Relaxed structures: amorphous Nb78La22 oxide

A learned potential made each cell by melting and quenching, and DFT then relaxed it at 0 K.

A cell of the glass, with its volume free (La7Nb23O68), relaxed in r2SCAN+rVV10:
98
Lattice="11.0252 0 0 0 11.0252 0 0 0 11.0252" pbc="T T T"
O 0.365 5.277 0.038
Nb 7.388 5.614 0.13
Nb 1.439 3.909 0.273
O 1.926 10.765 0.273
Nb 4.079 0.256 0.433
Nb 4.307 6.35 0.434
O 2.532 7.18 0.389
O 6.094 7.184 0.386
La 7.721 0.688 0.456
O 3.219 4.733 0.466
O 2.982 2.047 0.566
Nb 9.682 8.357 0.568
O 3.845 9.335 0.592
Nb 0.154 0.7 0.758
O 8.012 4.037 0.977
Nb 1.943 8.919 0.968
O 8.287 9.436 1.126
O 8.498 6.822 1.269
O 5.873 10.626 1.45
O 10.962 9.751 1.6
O 9.721 1.398 1.682
O 10.866 7.23 1.793
O 1.246 3.342 2.164
O 4.439 6.641 2.32
O 3.91 0.657 2.402
O 6.685 2.148 2.375
La 6.525 8.353 2.498
O 1.081 0.724 2.562
Nb 2.79 2.182 2.633
O 4.001 3.558 2.848
O 6.216 5.01 2.77
O 1.998 8.948 2.822
Nb 7.604 3.767 2.904
O 9.471 4.663 3.066
Nb 5.898 0.48 3.287
Nb 9.916 6.537 3.267
Nb 0.323 9.821 3.64
O 7.51 10.702 3.579
O 9.835 8.712 3.719
Nb 4.42 5.212 3.824
La 10.757 2.363 3.863
O 5.062 9.871 3.885
O 2.686 5.856 4.05
O 8.109 6.833 3.991
O 8.463 2.547 4.21
O 2.375 2.005 4.505
O 0.166 6.426 4.568
O 10.557 0.13 4.666
O 5.235 1.448 4.807
O 7.236 4.471 4.948
O 3.528 8.225 5.008
Nb 2.006 7.275 5.227
O 0.984 8.908 5.229
O 4.093 3.841 5.341
O 5.274 6.112 5.277
O 6.537 8.318 5.273
La 8.577 9.86 5.614
Nb 7.269 6.412 5.73
Nb 4.965 9.387 5.839
Nb 3.833 2.158 5.941
O 10.276 3.178 6.139
Nb 8.393 3.322 6.073
O 8.27 1.255 6.32
O 3.564 10.861 6.316
O 8.674 5.28 6.679
O 8.596 7.641 6.671
O 6.331 10.551 6.689
O 2.536 6.561 6.897
O 2.421 1.954 7.317
O 4.57 8.396 7.322
O 5.057 1.897 7.52
O 6.427 6.434 7.526
Nb 6.862 1.167 7.608
Nb 4.566 6.341 7.621
O 7.393 3.113 7.666
O 4.34 4.56 7.781
O 9.527 10.067 7.753
O 10.863 7.785 7.999
Nb 2.556 10.945 7.966
Nb 9.35 6.569 8.141
La 0.367 2.819 8.212
O 10.667 5.269 8.33
O 1.822 9.258 8.332
O 0.696 0.405 8.404
Nb 10.843 9.657 8.858
O 7.562 0.68 9.183
La 1.515 6.598 9.212
O 3.629 0.259 9.392
O 1.997 3.935 9.386
O 4.041 6.671 9.414
O 8.195 5.673 9.53
La 4.313 3.163 9.628
O 9.207 8.025 9.794
O 10.123 10.706 10.478
O 0.523 8.484 10.56
O 0.346 2.295 10.674
O 5.428 1.365 10.769
O 5.633 4.865 10.787

A cell of the glass, with its volume free (La6Nb24O69), relaxed in r2SCAN+rVV10:
99
Lattice="11.0761 0 0 0 11.0761 0 0 0 11.0761" pbc="T T T"
O 8.326 2.442 0.12
O 2.58 6.691 0.068
O 9.756 8.141 0.322
La 0.898 8.73 0.319
La 2.013 2.374 0.5
Nb 6.871 3.526 0.512
O 3.486 4.24 0.671
Nb 4.266 5.811 0.95
O 9.949 4.897 1.393
O 10.927 2.315 1.646
La 8.421 6.747 1.596
O 6.096 5.147 1.655
O 3.776 1.596 1.757
O 4.228 7.557 1.846
O 10.857 10.582 1.77
La 8.678 0.738 1.914
O 6.42 2.065 1.907
O 4.303 10.166 2.473
Nb 5.113 0.873 2.713
Nb 10.56 3.772 2.673
O 1.728 9.138 2.659
O 1.325 4.353 2.766
O 8.705 2.964 3.042
Nb 3.508 8.638 3.125
O 6.753 10.706 3.074
O 4.176 5.324 3.164
O 10.521 6.902 3.175
O 6.586 7.619 3.233
O 8.898 9.23 3.282
Nb 0.467 10.566 3.467
O 7.964 5.43 3.609
O 1.838 0.688 3.698
Nb 6.07 5.672 3.797
O 2.266 6.937 3.789
Nb 7.354 9.149 4.127
O 10.215 0.708 4.226
Nb 2.572 4.863 4.181
O 4.625 1.116 4.504
O 6.224 3.823 4.474
O 2.77 3.072 4.557
Nb 0.496 7.284 4.557
Nb 8.078 3.665 4.737
O 10.28 3.68 4.84
O 4.307 8.626 4.856
O 0.175 9.186 4.869
O 0.992 5.384 5.262
Nb 2.912 1.304 5.399
O 5.846 6.253 5.517
O 8.244 2.03 5.709
O 7.969 7.913 5.678
O 7.021 10.351 5.743
O 3.53 5.268 5.879
O 2.631 10.529 5.9
Nb 10.052 1.461 6.031
O 8.504 4.931 6.147
O 1.043 1.713 6.225
O 10.419 6.837 6.182
O 1.967 7.837 6.263
Nb 10.698 4.775 6.619
Nb 3.415 8.884 6.604
O 3.654 2.044 6.967
O 9.886 11.064 7.018
Nb 8.409 6.809 7.095
Nb 4.736 5.767 7.152
O 10.263 2.898 7.405
Nb 6.448 10.795 7.429
La 0.17 9.037 7.527
O 4.683 10.373 7.487
O 4.733 7.765 7.589
O 5.477 4.133 7.689
O 1.099 4.43 7.801
O 6.333 1.541 7.878
O 6.803 6.574 8.106
Nb 1.384 2.305 8.175
O 9.711 5.477 8.153
O 9.134 8.114 8.262
O 2.481 9.179 8.392
O 2.063 0.589 8.483
O 3.4 5.744 8.52
Nb 4.798 2.563 8.6
O 7.102 9.601 8.726
O 2.941 3.019 9.204
O 0.717 7.183 9.26
Nb 5.901 7.825 9.503
Nb 3.338 10.527 9.519
Nb 1.835 5.806 9.613
O 4.475 0.937 9.681
O 0.351 2.125 9.664
O 10.622 9.838 9.671
La 9.804 3.94 9.998
O 4.661 9.106 10.029
Nb 8.881 9.237 10.075
O 5.673 3.237 10.212
O 5.187 6.348 10.429
O 0.928 4.521 10.606
O 7.326 7.928 10.685
O 7.865 4.966 10.909
O 2.32 10.626 11.023
O 8.262 10.623 11.04

A cell of the glass, with its volume free (La7Nb23O68), relaxed in r2SCAN+rVV10:
98
Lattice="11.2021 0 0 0 11.2021 0 0 0 11.2021" pbc="T T T"
O 3.515 9.213 0.232
Nb 8.012 2.322 0.339
O 1.071 8.916 0.324
Nb 8.631 5.991 0.564
Nb 2.348 7.371 0.6
Nb 4.938 5.425 0.747
O 8.23 4.108 0.895
O 7.748 9.65 0.856
La 10.091 9.894 1.018
O 5.425 10.572 1.135
O 3.04 5.398 1.208
O 8.773 0.78 1.265
O 0.84 6.484 1.425
O 6.577 1.771 1.561
O 5.465 7.603 1.71
Nb 7.101 11.061 2.002
Nb 4.452 9.158 2.087
O 8.653 6.685 2.2
O 2.983 7.888 2.286
O 5.599 4.915 2.407
Nb 1.488 5.064 2.632
O 11.058 4.401 2.945
O 2.54 3.478 3.115
O 0.216 10.706 3.069
O 6.163 9.364 3.311
O 8.747 10.236 3.251
O 3.445 10.186 3.408
La 6.816 6.562 3.735
La 6.348 2.994 3.84
O 6.801 0.537 3.871
O 7.953 4.6 3.887
O 2.055 5.965 4.147
Nb 1.745 10.346 4.221
O 9.781 1.806 4.276
Nb 9.934 0.045 4.398
O 1.968 1.059 4.446
O 1.324 8.536 4.373
Nb 2.635 2.693 4.847
Nb 7.014 10.036 4.915
O 4.443 2.579 5.017
La 9.847 4.152 5.025
O 7.882 8.311 5.294
O 10.582 6.658 5.358
O 5.647 5.186 5.483
O 1.074 3.657 5.574
Nb 1.864 7.169 5.636
O 0.148 10.639 5.589
O 8.54 10.911 5.794
O 5.542 10.033 6.008
O 7.618 3.066 6.224
O 3.488 7.782 6.191
O 2.435 10.316 6.289
O 8.13 5.902 6.417
Nb 9.344 7.387 6.438
O 1.899 5.69 6.909
O 9.817 9.159 7.001
O 2.668 2.487 7.055
Nb 6.505 4.958 7.07
O 0.93 8.141 7.055
Nb 0.769 9.993 7.432
Nb 4.131 9.976 7.398
O 10.703 4.459 7.505
Nb 1.503 3.859 7.553
O 10.496 0.153 7.745
O 7.191 0.408 7.801
Nb 7.423 2.262 7.924
O 5.733 3.28 7.933
Nb 8.678 10.405 8.115
O 4.443 0.329 8.18
O 9.315 2.165 8.243
O 5.732 6.112 8.204
O 9.921 6.868 8.255
La 3.462 6.692 8.477
O 4.953 8.762 8.52
O 8.062 4.31 8.636
O 7.805 8.962 8.749
O 2.505 9.419 8.712
O 1.38 0.298 8.778
O 2.776 4.352 8.885
O 0.511 2.809 9.03
Nb 9.836 3.994 9.097
O 11.113 9.225 9.208
Nb 10.831 1.076 9.446
La 3.995 2.392 9.361
Nb 10.88 7.45 9.725
O 9.187 11.115 9.826
O 1.442 6.813 9.925
O 7.07 2.065 9.98
Nb 2.074 10.408 10.425
O 10.119 5.328 10.453
La 6.195 8.58 10.524
O 9.792 2.517 10.608
O 3.11 0.594 10.83
O 4.095 6.881 10.759
O 5.029 3.965 10.928
O 0.376 0.22 11.022
O 6.902 6.309 11.14
O 9.568 7.71 11.084

A cell of the glass, with its volume free (La6Nb24O69), relaxed in r2SCAN+rVV10:
99
Lattice="11.1315 0 0 0 11.1315 0 0 0 11.1315" pbc="T T T"
O 7.605 7.619 0.039
O 10.143 7.154 0.157
O 0.841 0.895 0.264
La 3.218 1.24 0.343
Nb 6.061 6.716 0.333
O 4.783 3.281 0.441
O 9.369 3.664 0.546
O 3.752 5.673 0.573
O 8.193 10.611 0.961
Nb 2.216 6.744 1.13
Nb 6.523 0.407 1.342
O 7.313 2.21 1.46
O 6.539 5.046 1.496
O 0.776 5.488 1.481
O 3.101 8.385 1.754
O 5.291 10.04 1.801
O 2.288 2.805 2.008
Nb 5.774 3.402 2.027
O 0.793 7.93 2.044
Nb 10.12 6.963 2.095
O 5.006 1.454 2.23
O 5.599 7.148 2.229
Nb 9.05 3.286 2.307
O 11.104 10.291 2.269
O 9.006 5.492 2.436
O 9.497 1.382 2.532
O 9.062 8.395 2.516
Nb 9.34 10.651 2.571
O 2.567 11.041 2.702
Nb 1.384 4.12 2.85
Nb 4.771 8.681 2.901
Nb 1.68 9.455 2.991
O 10.721 3.586 3.149
O 2.64 5.737 3.178
O 7.261 11.065 3.312
O 4.704 3.904 3.462
O 7.542 3.609 3.602
La 7.171 6.12 3.987
O 10.744 6.769 4
La 3.556 1.692 4.236
O 3.294 8.744 4.165
O 6.159 8.831 4.196
O 9.446 10.214 4.478
O 2.042 3.705 4.56
O 0.794 9.282 4.651
O 6.01 1.659 4.901
Nb 3.537 5.195 4.88
O 4.989 6.404 4.912
Nb 6.453 10.673 5.006
O 9.092 2.088 5.319
Nb 10.463 8.115 5.267
O 4.656 10.722 5.272
O 0.179 1.067 5.595
Nb 7.393 2.68 5.638
O 8.538 7.391 5.563
O 4.207 3.656 5.989
O 7.193 4.646 6.013
Nb 9.655 0.239 6.076
O 2.701 6.166 6.174
O 7.632 0.432 6.366
O 2.545 1.567 6.442
La 4.107 8.309 6.372
O 0.132 7.313 6.602
O 6.62 9.311 6.604
O 9.506 9.405 6.758
Nb 0.719 1.99 7.227
Nb 8.001 8.182 7.289
O 1.749 3.625 7.534
Nb 3.603 2.768 7.595
O 7.261 2.771 7.561
O 6.843 6.65 7.631
O 10.247 0.514 7.813
O 10.402 3.128 7.882
O 4.611 1.302 8.001
Nb 6.875 4.714 7.975
O 2.434 8.272 8.075
La 1.23 6.083 8.246
O 5.143 4.013 8.326
O 4.724 9.401 8.489
O 9.442 7.325 8.597
La 6.361 11.121 8.575
O 1.342 1.097 8.791
O 3.369 5.835 9.044
O 7.799 9.225 9.019
O 8.394 4.702 9.087
O 3.192 3.053 9.603
Nb 3.373 8.745 9.641
Nb 9.852 3.632 9.691
Nb 11.05 0.43 9.95
O 0.167 4.63 9.918
O 6.033 5.422 10.044
O 9.681 1.675 10.072
Nb 4.194 4.597 10.09
Nb 9.202 8.296 10.124
O 10.421 9.754 10.15
O 2.777 10.255 10.41
O 1.924 7.377 10.568
O 4.825 7.9 10.731
O 5.735 0.508 10.807

A cell of the glass, with its volume free (La7Nb23O68), relaxed in r2SCAN+rVV10:
98
Lattice="11.47 0 0 0 11.47 0 0 0 11.47" pbc="T T T"
O 1.931 2.336 0.024
O 7.125 6.231 0.092
Nb 1.656 6.434 0.218
O 4.851 9.476 0.164
O 9.956 4.744 0.325
O 4.538 2.211 0.373
O 9.57 8.014 0.365
O 8.242 2.227 0.668
O 10.98 2.566 0.737
O 6.462 0.669 0.771
O 11.452 11.014 0.811
O 2.369 11.319 0.949
O 0.666 8.58 1.101
O 8.856 10.636 1.127
Nb 0.906 1.33 1.301
Nb 10.301 9.406 1.417
O 6.361 4.036 1.459
Nb 4.247 8.319 1.483
O 0.756 5.656 1.702
O 2.84 6.958 1.962
O 5.702 7.305 2.006
La 4.549 0.374 2.087
Nb 6.748 5.665 2.173
O 8.563 5.812 2.263
La 10.361 4.089 2.637
O 2.007 1.695 2.75
O 3.858 9.518 2.766
O 11.024 1.527 2.94
O 10.124 8.963 3.111
O 4.906 2.423 3.371
Nb 1.515 6.623 3.405
O 6.368 11.226 3.792
O 11.195 6.108 3.934
O 6.08 5.47 3.987
O 1.368 8.236 4.197
O 3.782 0.229 4.399
Nb 0.712 1.314 4.426
O 2.683 5.584 4.45
O 0.617 3.733 4.516
O 0.912 10.967 4.608
O 9.276 4.483 4.826
Nb 4.271 1.961 4.961
O 7.942 2.09 4.958
O 4.296 7.643 4.966
O 8.936 10.915 5.007
Nb 7.331 0.283 5.188
Nb 4.684 5.886 5.237
La 3.062 9.652 5.17
O 2.305 2.048 5.387
La 10.577 9.452 5.384
O 3.887 3.908 5.737
Nb 1.928 4.01 5.832
Nb 10.677 5.548 5.766
O 11.073 1.68 5.869
O 5.616 1.466 6.186
Nb 8.609 3.263 6.311
O 0.993 5.65 6.444
O 10.106 7.158 6.415
O 5.218 5.94 6.923
O 6.893 10.798 6.897
O 10.289 4.167 7.062
O 0.785 9.381 7.1
O 7.293 4.09 7.166
O 3.11 11.1 7.221
O 1.272 3.227 7.412
O 9.224 1.926 7.568
Nb 11.155 2.184 7.835
O 9.377 9.479 7.752
O 7.125 7.856 8.055
Nb 7.569 9.569 8.223
O 0.572 0.592 8.326
Nb 1.743 10.477 8.307
La 5.079 0.703 8.354
O 2.795 8.613 8.469
La 10.88 7.851 8.655
O 5.415 9.892 8.836
La 6.566 5.651 8.937
O 3.448 2.336 9.083
O 10.909 3.146 9.458
O 9.051 6.459 9.534
Nb 4.194 8.77 9.708
O 4.892 7.127 9.843
O 6.703 1.478 9.906
O 0.443 9.711 9.893
O 7.774 10.223 10.035
O 2.835 10.608 9.992
O 7.991 3.871 10.285
O 5.295 3.974 10.303
O 9.478 1.044 10.355
O 0.365 6.671 10.46
Nb 3.426 3.211 10.645
Nb 9.607 2.957 10.824
O 2.688 5.058 10.991
Nb 8.028 0.19 11.257
Nb 8.942 6.276 11.35
O 2.747 8.217 11.307
Nb 6.438 2.708 11.357
Nb 1.541 9.931 11.428

A cell of the glass, with its volume free (La7Nb23O68), relaxed in r2SCAN+rVV10:
98
Lattice="11.3452 0 0 0 11.3452 0 0 0 11.3452" pbc="T T T"
Nb 1.966 7.08 0.089
O 3.31 11.18 0.076
Nb 3.501 1.938 0.183
O 5.184 3.613 0.207
La 7.184 2.209 0.317
O 4.758 8.749 0.327
O 7.383 8.663 0.421
O 0.57 6.231 0.739
O 3.571 6.055 0.817
O 9.312 6.538 0.912
O 0.309 3.388 1.007
Nb 5.129 10.579 1.009
O 9.757 9.159 1.114
O 8.636 3.805 1.164
Nb 10.129 4.823 1.183
O 5.006 1.25 1.331
O 8.67 0.465 1.38
Nb 10.269 11.021 1.45
O 1.098 10.205 1.491
O 2.48 7.976 1.773
O 2.507 2.161 2.279
O 6.055 7.186 2.317
O 11.157 1.164 2.37
O 6.283 10.422 2.374
Nb 4.282 6.998 2.487
O 3.705 10.465 2.52
Nb 0.814 2.783 2.763
La 7.92 8.735 2.753
O 10.619 4.276 3.004
Nb 2.129 9.539 2.952
O 10.239 10.299 3.382
O 4.141 5.609 3.709
O 3.842 8.266 3.833
O 9.334 7.266 3.869
O 1.58 11.155 3.935
O 1.74 4.112 3.961
La 3.896 0.873 4.144
O 1.442 8.471 4.457
Nb 11.095 0.197 4.574
O 0.193 2.121 4.612
O 9.12 0.791 4.992
O 4.391 3.141 5.006
Nb 3.173 4.513 5.01
O 7.376 8.567 5.201
O 5.994 0.825 5.346
La 9.761 3.521 5.291
Nb 8.959 7.362 5.639
O 3.486 10.112 5.587
Nb 2.86 8.211 5.715
O 9.241 5.569 6.14
Nb 7.623 0.743 6.186
O 2.784 6.25 6.172
O 0.19 10.975 6.246
O 2.809 1.184 6.381
O 7.942 2.603 6.535
O 4.776 7.903 6.462
O 10.121 8.373 6.581
O 2.598 3.875 6.73
Nb 6.418 8.503 6.923
O 2.023 8.866 7.235
O 7.091 10.339 7.153
Nb 2.703 10.878 7.249
O 7.56 7.124 7.324
La 4.578 2.287 7.572
O 10.055 3.469 7.619
O 9.059 0.363 7.746
O 0.441 5.932 7.719
Nb 2.067 5.307 7.976
O 6.739 1.266 8.126
O 4.216 11.119 8.126
La 10.683 9.889 8.241
Nb 8.846 2.286 8.495
La 9.433 5.621 8.596
O 4.175 4.4 8.754
O 1.363 3.723 8.859
O 6.072 8.948 8.927
O 1.497 10.911 8.911
Nb 7.321 10.95 9.175
O 7.972 3.587 9.449
O 10.561 2.004 9.628
O 8.661 9.684 9.594
O 2.511 6.148 9.749
O 10.46 7.723 9.687
O 4.227 1.841 9.902
O 7.86 6.987 10.014
O 8.275 1.002 10.072
O 5.369 6.296 10.328
Nb 0.512 3.051 10.352
Nb 6.144 7.944 10.52
O 10.559 4.559 10.554
Nb 4.16 4.795 10.574
O 1.645 8.792 10.632
O 6.18 11.015 10.74
Nb 1.524 10.71 10.842
O 10.97 10.979 10.938
O 1.564 1.455 11
Nb 9.198 8.006 10.995
O 2.619 3.698 11.152
